Relaxed crystal structures

EuHg2Bi (Fm-3m), relaxed in r2SCAN+rVV10:
{"group": "Fm-3m", "cell": {"a": 7.578}, "sites": [["Eu", "4a", 0, 0, 0], ["Hg", "8c", 0.25, 0.25, 0.25], ["Bi", "4b", 0.5, 0.5, 0.5]]}

KLi2Bi (Fm-3m), relaxed in r2SCAN+rVV10:
{"group": "Fm-3m", "cell": {"a": 7.296}, "sites": [["K", "4a", 0, 0, 0], ["Li", "8c", 0.25, 0.25, 0.25], ["Bi", "4b", 0.5, 0.5, 0.5]]}

CsLi2Bi (Fm-3m), relaxed in r2SCAN+rVV10:
{"group": "Fm-3m", "cell": {"a": 7.762}, "sites": [["Cs", "4a", 0, 0, 0], ["Li", "8c", 0.25, 0.25, 0.25], ["Bi", "4b", 0.5, 0.5, 0.5]]}

KLi2Bi (Fm-3m), relaxed in HSE06:
{"group": "Fm-3m", "cell": {"a": 7.325}, "sites": [["K", "4a", 0, 0, 0], ["Li", "8c", 0.25, 0.25, 0.25], ["Bi", "4b", 0.5, 0.5, 0.5]]}

KLi2Bi (Pmmn), relaxed in r2SCAN+rVV10:
{"group": "Pmmn", "origin": 2, "cell": {"a": 4.855, "b": 7.168, "c": 6.545}, "sites": [["Bi", "2a", 0.25, 0.25, 0.1824], ["K", "2b", 0.25, 0.75, 0.3879], ["Li", "4e", 0.25, 0.5506, 0.8957]]}

KLi2Bi (P63/mmc), relaxed in r2SCAN+rVV10:
{"group": "P6_3/mmc", "cell": {"a": 4.819, "c": 11.745}, "sites": [["Bi", "2a", 0, 0, 0], ["K", "2c", "1/3", "2/3", 0.25], ["Li", "4f", "1/3", "2/3", 0.5327]]}
